Relaxed point defects in Sr2ZnWO6 (P21/c)

Each is one defect in a periodic cell, named by the atoms that it adds and removes. Nearby atoms may have rearranged, and its site needn't be the most stable one. Unless it was free, the lattice is the bulk crystal's, which may come from another functional.

One interstitial W atom (O48Sr16W9Zn8, charge +2), loosely relaxed in HSE06:
81
Lattice="0 -11.2128 0 5.6203 -5.6064 -7.9214 5.6327 -5.6064 7.9232" pbc="T T T"
Sr 5.343 -14.531 -5.986
O 5.206 -11.09 -5.953
Sr 5.677 -8.563 -5.968
O 5.324 -5.85 -5.867
W 6.887 -12.08 -5.607
O 7.157 -10.324 -4.48
O 7.042 -15.747 -4.204
O 6.777 -7.224 -4.007
W 5.588 -5.744 -3.967
O 4.362 -15.453 -3.918
W 5.435 -11.257 -3.872
O 4.411 -9.646 -3.811
O 6.928 -12.729 -3.742
O 4.116 -12.504 -3.689
O 4.102 -6.886 -3.68
O 5.773 -16.794 -2.074
Sr 8.341 -11.235 -2.091
Sr 8.327 -16.808 -2.022
O 8.322 -14.274 -1.962
Sr 5.654 -14.086 -2.001
Sr 2.791 -11.067 -1.951
O 5.807 -10.936 -2.014
O 8.185 -8.687 -1.976
Sr 2.821 -5.546 -1.983
Sr 5.576 -8.385 -1.943
O 2.64 -3.016 -1.904
O 2.448 -8.325 -1.686
O 9.555 -18.201 -0.361
O 9.663 -12.56 -0.361
O 4.008 -12.472 -0.305
Zn 11.114 -16.804 -0.161
O 9.821 -20.908 -0.083
Zn 5.712 -16.808 -0.051
O 10.006 -15.175 -0.122
O 4.422 -15.124 -0.069
W 2.828 -13.959 -0.067
W 8.501 -14.027 -0.08
O 7.011 -12.821 -0.075
W 8.37 -8.457 -0.078
O 6.901 -7.238 -0.06
Zn 5.649 -11.262 -0.02
Zn 11.218 -11.284 -0.022
O 3.895 -6.847 -0.009
O 1.354 -1.581 0.017
O 7.302 -15.507 0.125
W 2.744 -8.342 0.118
O 4.166 -9.494 0.241
O 7.13 -9.857 0.254
O 1.734 -4.262 0.271
O 1.561 -9.804 0.384
O 1.054 -7.133 0.417
O 8.562 -19.461 1.833
O 8.618 -13.874 1.818
Sr 8.382 -16.893 1.916
Sr 5.841 -13.996 1.924
O 3.1 -13.803 1.876
Sr 8.394 -11.321 1.915
Sr 3.555 -5.039 1.894
O 5.47 -11.475 2.027
Sr 2.892 -11.307 1.985
Sr 5.761 -8.381 2.026
O 5.801 -16.94 2.094
O 2.624 -7.941 2.099
O 7.08 -10.01 3.653
O 7.256 -15.605 3.845
O 4.433 -9.75 3.817
O 4.562 -15.3 3.934
Zn 2.866 -13.997 3.93
Zn 8.462 -14.006 3.897
O 6.842 -12.71 3.908
W 5.646 -11.241 3.91
Zn 8.437 -8.487 3.945
W 5.777 -16.812 4.047
Zn 2.872 -8.519 4.008
O 6.939 -7.086 4.067
O 4.147 -12.385 4.234
O 4.308 -6.77 4.167
O 5.889 -11.058 5.806
O 5.92 -16.587 5.91
Sr 5.516 -13.964 5.919
Sr 5.624 -8.404 5.892

One interstitial W atom (O48Sr16W9Zn8, charge +1, atomic moments summing to 0.9 μB), loosely relaxed in HSE06:
81
Lattice="0 -11.2128 0 5.6203 -5.6064 -7.9214 5.6327 -5.6064 7.9232" pbc="T T T"
W 6.444 -11.366 -6.085
Sr 5.536 -14.368 -5.983
Sr 5.597 -8.222 -5.971
O 5.331 -5.662 -5.876
O 4.782 -10.368 -5.568
O 6.682 -12.681 -4.535
O 7.007 -10.072 -4.47
O 7.041 -15.61 -4.174
O 6.867 -7.04 -4.093
Zn 8.415 -8.433 -3.983
W 5.599 -5.622 -3.961
Zn 2.81 -2.878 -3.959
W 5.369 -11.154 -3.858
Zn 2.859 -8.434 -3.884
O 4.384 -15.371 -3.843
O 4.166 -6.873 -3.815
O 4.075 -12.469 -3.724
O 4.283 -9.714 -3.214
Sr 8.351 -16.625 -2.152
O 5.779 -16.824 -2.082
O 6.066 -11.314 -2.071
Sr 8.475 -11.216 -2.096
Sr 5.588 -13.93 -1.973
O 8.096 -13.86 -2.044
O 8.093 -8.74 -1.996
Sr 5.637 -8.292 -1.904
Sr 2.879 -5.628 -1.946
Sr 2.789 -11.086 -1.833
O 2.516 -3.094 -1.807
O 2.439 -8.231 -1.7
O 9.489 -18.217 -0.583
O 9.815 -15.198 -0.47
Zn 10.863 -16.849 -0.313
O 4.02 -12.609 -0.26
O 9.934 -20.841 -0.199
O 9.673 -12.553 -0.25
O 4.278 -9.661 -0.202
Zn 5.727 -16.832 -0.052
O 4.28 -15.294 -0.064
W 8.413 -13.972 -0.096
Zn 5.651 -11.213 -0.065
W 8.414 -8.488 -0.101
O 7.239 -15.474 -0.013
O 6.944 -7.273 0.049
O 4.092 -6.951 -0.024
W 2.817 -2.819 0.042
O 6.932 -12.803 0.115
W 2.894 -8.43 0.133
O 1.371 -1.591 0.114
O 1.596 -9.851 0.241
O 7.223 -9.92 0.249
O 1.593 -4.265 0.578
O 1.527 -7.173 0.691
O 8.72 -19.491 1.782
Sr 8.324 -16.943 1.829
O 8.617 -13.958 1.775
O 3.191 -13.865 1.933
Sr 5.75 -13.999 1.966
Sr 8.383 -11.359 1.973
Sr 2.864 -11.266 2.017
O 3.287 -8.653 1.988
Sr 5.747 -8.519 1.998
Sr 3.526 -5.348 1.996
O 5.822 -16.82 2.061
O 5.375 -11.274 2.068
O 7.107 -10.02 3.682
O 6.884 -12.726 3.769
O 7.245 -15.637 3.904
Zn 2.759 -8.294 3.866
O 6.899 -7.159 3.92
W 5.812 -16.837 4.016
O 4.538 -15.378 3.981
W 5.65 -11.24 3.954
O 4.26 -6.777 4.002
O 4.204 -12.452 4.22
O 4.459 -9.809 4.222
O 6.063 -11.285 5.84
O 5.89 -16.814 5.884
Sr 5.593 -13.96 5.861
Sr 5.639 -8.336 5.896
Zn 5.627 -5.608 7.911

One interstitial W atom (O48Sr16W9Zn8), loosely relaxed in HSE06:
81
Lattice="0 -11.2128 0 5.6203 -5.6064 -7.9214 5.6327 -5.6064 7.9232" pbc="T T T"
Sr 5.508 -14.336 -5.954
W 6.438 -11.4 -6.023
Sr 5.634 -8.19 -5.975
O 5.322 -5.659 -5.874
O 4.825 -10.274 -5.552
O 6.699 -12.71 -4.473
O 7.039 -10.093 -4.41
O 7.054 -15.622 -4.183
O 6.869 -7.042 -4.09
Zn 8.409 -8.446 -3.993
W 5.607 -5.616 -3.959
W 5.343 -11.186 -3.901
Zn 2.869 -8.446 -3.892
Zn 2.802 -2.874 -3.941
O 4.391 -15.368 -3.837
O 4.173 -6.87 -3.805
O 4.005 -12.474 -3.662
O 4.245 -9.728 -3.215
Sr 8.359 -16.614 -2.151
O 5.791 -16.82 -2.081
O 6.03 -11.365 -2.075
Sr 8.416 -11.223 -2.138
Sr 5.571 -13.9 -1.977
O 8.091 -13.884 -2.043
O 8.103 -8.75 -2.007
Sr 2.883 -5.64 -1.953
Sr 5.636 -8.333 -1.935
Sr 2.796 -11.083 -1.832
O 2.511 -3.109 -1.822
O 2.42 -8.224 -1.686
O 9.475 -18.213 -0.593
O 9.82 -15.197 -0.48
Zn 10.888 -16.853 -0.273
O 4.009 -12.6 -0.25
O 9.671 -12.543 -0.278
O 9.941 -20.826 -0.187
O 4.287 -9.652 -0.201
Zn 5.732 -16.838 -0.052
O 4.295 -15.275 -0.074
W 8.421 -13.973 -0.099
Zn 5.636 -11.224 -0.086
W 8.41 -8.487 -0.111
O 7.258 -15.484 0.017
O 6.931 -7.287 0.025
O 4.077 -6.94 -0.026
W 2.795 -2.833 0.029
O 6.935 -12.809 0.114
W 2.888 -8.427 0.15
O 1.366 -1.573 0.089
O 7.226 -9.936 0.224
O 1.6 -9.856 0.252
O 1.595 -4.236 0.567
O 1.539 -7.213 0.762
O 8.686 -19.496 1.78
Sr 8.392 -16.938 1.831
O 8.64 -13.93 1.769
O 3.187 -13.844 1.935
O 5.823 -16.865 2.049
Sr 5.744 -13.988 1.956
Sr 8.381 -11.357 1.959
Sr 2.879 -11.273 1.997
O 3.325 -8.687 1.998
Sr 5.763 -8.521 1.984
Sr 3.507 -5.279 1.972
O 5.389 -11.276 2.073
O 7.126 -10.035 3.684
O 6.889 -12.735 3.77
O 7.238 -15.641 3.861
Zn 2.765 -8.284 3.856
O 6.862 -7.182 3.933
W 5.807 -16.839 3.994
O 4.551 -15.359 3.953
W 5.658 -11.241 3.963
O 4.236 -6.753 4.006
O 4.205 -12.443 4.22
O 4.484 -9.801 4.236
O 6.067 -11.3 5.846
O 5.893 -16.785 5.868
Sr 5.587 -13.968 5.856
Sr 5.634 -8.313 5.906
Zn 5.625 -16.802 7.901

One interstitial W atom (O48Sr16W9Zn8, charge -1, atomic moments summing to 0.9 μB), loosely relaxed in HSE06:
81
Lattice="0 -11.2128 0 5.6203 -5.6064 -7.9214 5.6327 -5.6064 7.9232" pbc="T T T"
Sr 5.571 -14.329 -5.996
W 6.375 -11.364 -6.01
Sr 5.642 -8.182 -5.973
O 5.29 -5.669 -5.867
O 4.77 -10.236 -5.511
O 6.674 -12.689 -4.448
O 7.015 -10.066 -4.393
O 7.063 -15.618 -4.214
O 6.864 -7.028 -4.096
Zn 8.383 -8.467 -4.003
W 5.606 -5.598 -3.962
W 5.314 -11.176 -3.884
Zn 2.871 -8.441 -3.877
Zn 2.805 -2.869 -3.947
O 4.409 -15.338 -3.842
O 4.168 -6.847 -3.772
O 3.957 -12.443 -3.625
O 4.232 -9.706 -3.175
Sr 8.368 -16.603 -2.173
Sr 8.406 -11.227 -2.16
O 5.826 -16.777 -2.091
O 6.027 -11.386 -2.071
Sr 5.553 -13.889 -1.981
O 8.076 -13.894 -2.047
O 8.08 -8.766 -2.012
Sr 5.611 -8.309 -1.883
Sr 2.894 -5.649 -1.901
Sr 2.787 -11.044 -1.765
O 2.5 -3.126 -1.821
O 2.39 -8.202 -1.661
O 9.487 -18.234 -0.656
O 9.818 -15.194 -0.499
Zn 10.87 -16.873 -0.277
O 9.663 -12.536 -0.298
O 9.957 -20.83 -0.221
O 4.007 -12.62 -0.248
O 4.329 -9.693 -0.174
Zn 5.748 -16.84 -0.062
O 4.29 -15.28 -0.074
W 8.422 -13.973 -0.099
Zn 5.634 -11.221 -0.096
W 8.43 -8.494 -0.122
O 4.181 -6.934 -0.073
O 7.275 -15.494 0.032
O 6.979 -7.28 0.047
W 2.779 -2.841 0.033
O 6.923 -12.823 0.112
O 1.351 -1.58 0.083
O 7.255 -9.95 0.228
W 2.89 -8.414 0.159
O 1.573 -9.908 0.287
O 1.573 -4.24 0.576
O 1.639 -7.088 0.826
O 8.735 -19.505 1.767
Sr 8.397 -16.965 1.837
O 8.654 -13.907 1.763
O 3.171 -13.846 1.936
Sr 5.751 -8.55 1.94
Sr 3.501 -5.375 1.913
O 5.831 -16.849 2.043
Sr 5.716 -13.999 1.951
Sr 8.38 -11.364 1.965
Sr 2.896 -11.257 1.967
O 3.322 -8.688 2.013
O 5.409 -11.288 2.08
O 7.14 -10.046 3.681
O 6.891 -12.757 3.766
Zn 2.736 -8.264 3.846
O 7.235 -15.646 3.874
O 4.539 -15.377 3.938
O 6.839 -7.204 3.89
W 5.802 -16.849 3.977
W 5.668 -11.25 3.971
O 4.224 -6.761 4.003
O 4.211 -12.451 4.214
O 4.502 -9.811 4.245
O 5.89 -16.808 5.85
Sr 5.582 -13.98 5.83
O 6.079 -11.319 5.848
Sr 5.639 -8.306 5.903
Zn 5.638 -16.794 7.899

One interstitial W atom (O48Sr16W9Zn8, charge -2), loosely relaxed in HSE06:
81
Lattice="0 -11.2128 0 5.6203 -5.6064 -7.9214 5.6327 -5.6064 7.9232" pbc="T T T"
Sr 5.592 -14.109 -6.048
Sr 5.481 -8.326 -5.969
O 5.303 -10.868 -5.867
O 5.361 -5.411 -5.863
O 6.699 -12.654 -4.302
O 6.842 -7.028 -4.27
O 4.07 -12.385 -4
W 5.52 -11.201 -3.952
O 4.146 -6.85 -4.043
W 5.597 -5.616 -3.992
Zn 2.821 -2.813 -3.96
O 7.05 -15.594 -3.947
Zn 8.33 -14.037 -3.875
O 7.019 -9.967 -3.943
Zn 2.813 -8.444 -3.873
O 4.383 -15.38 -3.659
O 4.38 -9.726 -3.652
O 5.765 -11.424 -2.082
O 5.781 -5.882 -2.109
Sr 8.454 -16.887 -2.024
Sr 5.648 -13.924 -2.04
Sr 8.558 -11.149 -2.047
Sr 5.609 -8.395 -1.955
Sr 2.811 -5.656 -1.989
O 2.673 -13.657 -1.948
O 8.157 -13.734 -1.917
O 8.25 -8.318 -1.935
Sr 2.826 -10.954 -1.836
O 2.853 -8.146 -1.788
O 9.921 -15.185 -0.387
O 10.003 -20.775 -0.306
O 4.339 -15.011 -0.29
O 1.559 -4.146 -0.271
O 7.328 -15.59 -0.166
W 8.481 -19.658 -0.062
Zn 11.151 -16.836 -0.076
Zn 5.691 -16.705 -0.147
W 2.819 -13.903 -0.085
O 4.443 -9.548 -0.142
W 8.429 -14.031 -0.046
O 9.604 -12.538 0.032
O 3.95 -12.385 0.004
Zn 0.082 -11.151 -0.004
Zn 5.636 -11.245 -0.025
O 7.366 -10.043 -0.015
O 9.578 -18.124 0.055
O 6.964 -7.343 0.139
O 3.929 -6.416 0.058
O 1.669 -9.814 0.229
O 6.889 -12.935 0.26
W 3.011 -8.211 0.285
O 1.302 -7.158 0.32
O 1.315 -1.551 0.272
O 8.608 -14.244 1.837
Sr 2.103 -5.276 1.786
O 2.947 -2.949 1.824
O 5.721 -16.655 1.893
Sr 6.093 -8.959 1.923
O 8.64 -8.677 1.872
Sr 8.307 -16.857 2.002
Sr 8.383 -11.382 1.994
Sr 2.83 -11.197 1.966
W 4.252 -6.901 1.991
Sr 5.538 -14.114 2.058
O 5.505 -11.269 2.127
O 3.362 -8.765 2.21
O 6.84 -7.149 3.716
O 6.88 -12.779 3.781
W 5.655 -5.66 3.937
Zn 2.812 -2.87 3.921
O 7.2 -15.626 4.031
O 4.121 -12.523 3.958
W 5.607 -11.351 4.048
O 7.093 -10.098 4.012
O 4.018 -6.881 4.025
O 4.434 -15.413 4.117
O 4.449 -9.928 4.407
O 5.817 -16.991 5.926
O 5.818 -11.665 5.901
Sr 5.717 -8.278 5.881
Sr 6.005 -14.167 6.017

One W vacancy (O48Sr16W7Zn8, charge -6), loosely relaxed in r2SCAN:
79
Lattice="0 -11.2128 0 5.6203 -5.6064 -7.9214 5.6327 -5.6064 7.9232" pbc="T T T"
O 5.475 -5.692 -6.094
O 5.436 -10.938 -5.877
Sr 5.689 -14.539 -5.771
Sr 5.537 -8.09 -5.57
O 6.709 -12.741 -4.293
O 7.291 -15.435 -4.128
W 5.624 -11.214 -3.962
O 7.242 -10.201 -3.991
O 7.068 -7.225 -3.982
O 4.181 -15.201 -3.939
O 4.006 -12.223 -3.93
Zn 8.451 -8.519 -3.908
O 3.957 -6.991 -3.794
O 4.54 -9.684 -3.629
Sr 5.712 -14.334 -2.353
Sr 8.108 -16.776 -2.261
Sr 5.558 -7.885 -2.152
Sr 3.177 -5.373 -2.218
O 5.812 -11.484 -2.046
O 8.129 -14.01 -1.876
Sr 8.309 -11.169 -1.856
Sr 2.968 -11.09 -1.932
O 2.386 -8.556 -1.867
O 2.546 -2.623 -1.906
O 5.773 -16.734 -1.828
O 8.076 -8.602 -1.838
O 9.576 -18.088 -0.362
O 9.653 -12.567 -0.306
O 4.412 -9.476 -0.295
O 3.844 -6.826 -0.268
O 9.961 -20.787 -0.244
O 9.893 -15.264 -0.243
O 4.41 -15.009 -0.233
W 8.439 -14.015 0.001
O 3.851 -12.397 0.005
Zn 5.588 -11.245 0.033
W 2.812 -8.409 0
W 8.441 -8.41 0.002
Zn 0.039 -5.574 -0.034
O 1.776 -4.423 -0.006
W 2.813 -2.803 -0.001
Zn 5.605 -16.775 0.06
O 6.986 -12.767 0.245
O 6.919 -7.244 0.243
O 1.216 -1.81 0.232
O 7.227 -15.465 0.308
O 1.784 -9.993 0.266
O 1.214 -7.343 0.293
O 7.303 -9.943 0.361
O 8.806 -19.427 1.84
Sr 8.573 -16.864 1.858
O 3.081 -14.197 1.905
Sr 5.612 -14.075 1.902
O 8.754 -14.022 1.878
Sr 5.682 -8.64 1.918
O 3.242 -8.264 1.865
Sr 2.657 -5.73 1.93
O 5.176 -11.168 2.085
O 5.215 -5.523 2.073
Sr 2.449 -11.444 2.216
Sr 8.772 -11.252 2.261
O 7.077 -10.006 3.642
O 7.165 -15.684 3.675
O 6.738 -12.745 3.663
O 6.735 -7.141 3.665
Zn 8.43 -19.512 3.909
Zn 2.904 -8.4 3.926
W 5.631 -16.82 3.961
Zn 8.355 -14.025 3.996
W 5.632 -11.212 3.96
O 4.096 -6.741 4.247
O 4.525 -15.285 4.255
O 4.184 -12.419 4.279
O 4.522 -9.681 4.258
O 6.044 -16.902 5.849
O 6.082 -11.257 5.836
Sr 5.58 -13.786 6.005
Sr 5.649 -8.349 6.02
Zn 5.655 -5.649 7.863

One W vacancy (O48Sr16W7Zn8, charge -4, atomic moments summing to 1.8 μB), relaxed in r2SCAN:
79
Lattice="0 -11.2128 0 5.6203 -5.6064 -7.9214 5.6327 -5.6064 7.9232" pbc="T T T"
O 5.516 -5.689 -6.062
O 5.408 -11.006 -5.869
Sr 5.683 -14.457 -5.798
Sr 5.573 -8.147 -5.616
O 6.779 -12.708 -4.256
O 7.242 -15.431 -4.105
O 4.169 -15.263 -3.958
W 5.624 -11.213 -3.961
O 7.185 -10.106 -4.034
O 7.08 -7.163 -3.969
O 4.063 -12.319 -3.888
O 4.006 -6.994 -3.82
O 4.47 -9.718 -3.665
Sr 5.678 -14.286 -2.306
Sr 8.147 -16.769 -2.208
Sr 3.113 -5.43 -2.175
O 5.839 -11.42 -2.053
Sr 5.565 -7.963 -2.126
O 5.732 -16.738 -1.857
O 8.142 -14.008 -1.887
Sr 8.344 -11.157 -1.892
Sr 2.945 -11.096 -1.944
O 8.104 -8.57 -1.857
O 2.444 -8.486 -1.884
O 2.567 -2.706 -1.92
O 9.589 -18.104 -0.33
O 9.656 -12.551 -0.267
O 4.391 -9.496 -0.278
O 9.958 -20.803 -0.217
O 9.897 -15.25 -0.233
O 4.388 -15.063 -0.195
O 3.882 -6.839 -0.208
W 2.813 -14.015 0
W 8.441 -14.016 0.001
O 3.886 -12.426 -0.047
Zn 5.606 -11.241 0.022
W 2.812 -8.41 0
W 8.44 -8.41 0.001
Zn 0.021 -5.578 -0.023
O 1.739 -4.389 0.046
Zn 5.6 -16.785 0.062
O 6.986 -12.779 0.234
O 1.74 -9.982 0.209
O 6.923 -7.232 0.22
O 1.237 -1.75 0.195
O 7.227 -15.478 0.271
O 7.292 -9.929 0.329
O 1.235 -7.323 0.276
O 8.779 -19.461 1.858
Sr 8.537 -16.876 1.892
O 3.06 -14.112 1.919
Sr 5.615 -14.06 1.915
O 8.741 -14.022 1.888
Sr 5.661 -8.612 1.915
O 3.182 -8.334 1.883
Sr 2.68 -5.722 1.944
O 5.199 -11.184 2.084
O 5.24 -5.526 2.074
Sr 2.52 -11.387 2.174
Sr 8.728 -11.263 2.209
O 7.141 -15.648 3.698
O 6.789 -12.712 3.679
O 7.06 -9.974 3.652
O 6.776 -7.113 3.668
Zn 8.404 -19.551 3.908
Zn 2.883 -8.39 3.945
Zn 8.377 -14.035 3.977
W 5.63 -11.212 3.961
W 5.63 -5.606 3.961
Zn 2.857 -2.874 4.013
O 4.47 -9.713 4.243
O 4.12 -6.776 4.222
O 4.485 -15.311 4.252
O 4.201 -12.449 4.272
O 6.02 -16.898 5.847
O 6.061 -11.242 5.837
Sr 5.599 -13.815 6.009
Sr 5.645 -8.363 6.005
Zn 5.661 -5.64 7.859

One W vacancy (O48Sr16W7Zn8, charge -2), loosely relaxed in r2SCAN:
79
Lattice="0 -11.2128 0 5.6203 -5.6064 -7.9214 5.6327 -5.6064 7.9232" pbc="T T T"
Sr 5.683 -8.642 -5.975
O 5.389 -11.154 -5.873
Sr 5.68 -14.28 -5.764
O 5.331 -6.47 -4.65
O 7.248 -15.457 -4.166
O 6.836 -12.668 -4.206
O 6.573 -7.132 -4.212
O 7.153 -10.041 -4.115
O 4.166 -15.244 -4.006
W 5.626 -11.222 -3.926
O 4.083 -12.313 -3.843
O 4.179 -6.895 -3.812
O 4.485 -9.692 -3.719
Sr 5.734 -14.387 -2.368
Sr 8.174 -16.731 -2.199
Sr 3.14 -5.328 -2.176
O 5.874 -11.366 -2.048
Sr 2.926 -11.098 -1.973
O 8.117 -8.459 -1.966
Sr 5.583 -8.055 -2.009
Sr 8.394 -11.187 -1.928
O 2.48 -8.507 -1.936
O 2.44 -2.642 -1.857
O 5.798 -16.784 -1.814
O 8.252 -13.909 -1.831
O 9.596 -18.098 -0.406
O 4.315 -9.544 -0.268
O 3.831 -6.846 -0.257
O 9.962 -20.851 -0.196
O 9.93 -15.213 -0.168
O 4.294 -15.028 -0.19
O 9.723 -12.458 -0.086
O 3.905 -12.393 -0.06
W 8.451 -19.599 -0.041
W 2.792 -13.933 0.005
Zn 5.615 -11.232 -0.003
W 2.782 -8.39 -0.021
Zn 5.613 -16.774 0.055
W 8.45 -13.981 0.052
O 7.286 -9.913 0.218
O 1.224 -7.29 0.228
O 6.933 -7.265 0.209
O 1.605 -4.237 0.166
O 7.258 -15.405 0.313
O 7.035 -12.725 0.308
O 1.58 -9.929 0.284
O 1.261 -1.524 0.351
O 8.809 -19.436 1.779
O 3.184 -8.332 1.835
Sr 8.526 -16.915 1.898
Sr 5.591 -14.03 1.939
O 8.825 -13.945 1.935
Sr 5.655 -8.612 1.91
Sr 2.692 -5.727 1.929
O 3.03 -13.992 1.963
O 5.245 -5.534 2.005
Sr 2.718 -11.304 2.114
Sr 8.544 -11.254 2.088
O 5.273 -11.201 2.068
O 7.148 -15.667 3.636
O 7.037 -9.976 3.621
O 6.82 -7.12 3.593
O 6.868 -12.696 3.706
Zn 8.418 -19.549 3.898
Zn 8.427 -14.093 3.925
Zn 2.876 -8.407 3.915
W 5.655 -5.633 3.882
W 5.648 -11.21 3.976
Zn 2.907 -2.937 3.97
O 4.153 -6.805 4.148
O 4.52 -15.336 4.209
O 4.134 -12.434 4.173
O 4.48 -9.737 4.24
O 6.036 -16.933 5.772
O 6.061 -11.256 5.833
Sr 5.615 -13.85 5.963
Sr 5.57 -8.333 5.983
Zn 5.692 -16.803 7.719
Zn 5.634 -11.234 7.869

One W vacancy (O48Sr16W7Zn8), loosely relaxed in r2SCAN:
79
Lattice="0 -11.2128 0 5.6203 -5.6064 -7.9214 5.6327 -5.6064 7.9232" pbc="T T T"
Sr 5.577 -8.481 -5.969
Sr 5.617 -14.098 -5.941
O 5.352 -11.21 -5.851
O 5.382 -5.654 -5.853
O 6.358 -16.833 -4.768
O 6.816 -7 -4.408
O 6.886 -12.735 -4.194
O 7.06 -9.964 -4.161
W 5.641 -11.247 -3.945
O 4.235 -12.601 -3.762
O 3.832 -7.002 -3.751
O 4.346 -9.912 -3.712
O 4.9 -15.699 -2.997
Sr 5.489 -7.977 -2.317
O 5.788 -16.559 -2.129
O 5.95 -11.307 -2.061
Sr 8.362 -16.73 -1.962
Sr 2.887 -11.177 -1.964
Sr 2.931 -5.54 -2.047
O 8.145 -14.081 -1.944
Sr 8.445 -11.067 -1.927
O 8.139 -8.403 -1.93
O 2.569 -2.815 -1.899
Sr 5.629 -13.852 -1.829
O 2.39 -8.602 -1.813
O 9.914 -20.81 -0.205
O 9.646 -18.132 -0.223
O 9.901 -15.249 -0.241
O 9.692 -12.548 -0.197
O 4.274 -9.639 -0.209
O 4.005 -6.972 -0.178
O 4.243 -15.249 -0.125
O 4.044 -12.548 -0.133
W 8.446 -14.006 -0.026
Zn 0.057 -11.193 -0.038
Zn 5.667 -11.16 0
W 2.795 -8.456 0.008
W 8.408 -8.402 -0.013
Zn 5.578 -5.573 -0.023
W 2.792 -2.826 0.013
O 6.969 -7.119 0.126
O 7.185 -15.456 0.166
O 7.018 -12.754 0.213
O 7.247 -9.857 0.225
O 1.332 -7.203 0.237
O 1.549 -4.248 0.225
O 1.349 -1.583 0.176
O 1.576 -9.899 0.363
O 8.705 -14.101 1.841
O 8.717 -19.55 1.905
Sr 8.45 -16.866 1.926
Sr 5.636 -14.125 1.914
O 3.098 -13.994 1.917
Sr 2.918 -11.346 1.908
Sr 5.632 -8.463 1.899
Sr 2.761 -5.705 1.943
O 3.078 -8.436 1.962
O 5.386 -11.059 2.068
O 5.307 -5.571 2.075
Sr 8.533 -11.452 2.208
O 7.123 -15.606 3.698
O 6.629 -12.738 3.73
O 6.798 -7.079 3.743
O 7.169 -10.003 3.81
Zn 2.887 -14.004 3.937
W 5.636 -16.77 3.967
Zn 8.343 -14.084 3.998
W 5.612 -11.175 3.969
Zn 2.936 -8.258 3.983
Zn 8.335 -8.315 3.957
O 4.459 -15.276 4.189
O 4.051 -12.307 4.159
O 4.367 -9.692 4.183
O 4.145 -6.726 4.235
O 5.977 -16.817 5.854
O 5.929 -11.213 5.851
Sr 5.567 -13.839 5.971
Sr 5.636 -8.325 5.956
Zn 5.632 -11.224 7.906

One W vacancy (O48Sr16W7Zn8, charge +2), loosely relaxed in r2SCAN:
79
Lattice="0 -11.2128 0 5.6203 -5.6064 -7.9214 5.6327 -5.6064 7.9232" pbc="T T T"
Zn 5.622 -11.185 -7.865
O 5.489 -5.657 -6.096
Sr 5.662 -14.239 -6.031
Sr 5.593 -8.243 -5.896
O 5.428 -11.047 -5.837
O 6.958 -15.523 -4.199
O 6.911 -12.542 -4.117
O 7.009 -9.745 -4.069
W 5.616 -11.147 -3.969
O 4.216 -12.456 -3.802
O 4.324 -9.724 -3.76
O 4.292 -6.903 -3.696
O 4.182 -5.545 -3.749
O 6.752 -17.734 -3.612
O 6.426 -16.443 -3.285
O 5.853 -11.162 -2.047
Sr 2.852 -11.11 -1.964
Sr 8.412 -11.106 -1.966
O 2.709 -2.927 -2.006
Sr 8.66 -16.784 -1.871
O 8.122 -14.151 -1.918
Sr 5.606 -13.807 -1.937
O 2.598 -8.36 -1.9
Sr 5.621 -8.402 -1.932
O 8.182 -8.327 -1.836
Sr 2.638 -5.619 -1.84
O 9.609 -12.576 -0.285
O 9.88 -20.84 -0.246
O 4.353 -15.254 -0.23
O 9.905 -15.231 -0.157
O 4.041 -12.559 -0.21
O 4.12 -6.935 -0.195
O 4.291 -9.623 -0.137
O 9.683 -18.164 0.002
W 2.843 -14.042 -0.04
W 8.416 -14.031 -0.02
Zn 5.631 -11.209 0.029
W 2.84 -8.393 0.011
O 1.368 -1.653 0.007
O 6.929 -12.825 0.13
O 1.621 -9.839 0.076
W 8.437 -8.41 0.052
O 1.638 -4.305 0.101
O 7.208 -15.551 0.159
O 7.211 -9.863 0.225
O 1.385 -7.145 0.206
Zn 5.608 -5.601 0.219
O 6.973 -7.156 0.265
O 3.012 -13.983 1.876
O 8.654 -13.951 1.889
Sr 2.683 -11.285 1.944
O 3.009 -8.406 1.938
O 8.763 -19.739 1.991
Sr 8.472 -16.858 1.998
Sr 5.632 -14.055 1.983
Sr 8.577 -11.267 1.957
Sr 5.598 -8.52 1.98
Sr 2.713 -5.648 2.019
O 5.326 -11.215 2.056
O 5.231 -5.49 2.143
O 6.814 -7.058 3.701
O 7.075 -15.597 3.777
O 6.843 -12.682 3.815
O 7.059 -10.007 3.814
W 5.607 -11.227 3.928
Zn 8.314 -8.329 3.935
Zn 2.932 -14.069 4.011
Zn 8.356 -14.054 3.953
Zn 2.878 -8.343 4.015
W 5.613 -5.6 4.007
O 4.089 -12.446 4.082
O 4.392 -9.743 4.143
O 4.166 -6.823 4.232
O 4.409 -15.35 4.284
O 5.951 -16.878 5.88
O 5.738 -11.298 5.873
Sr 5.657 -13.935 5.985
Sr 5.652 -8.367 5.954
Zn 5.626 -5.632 7.846
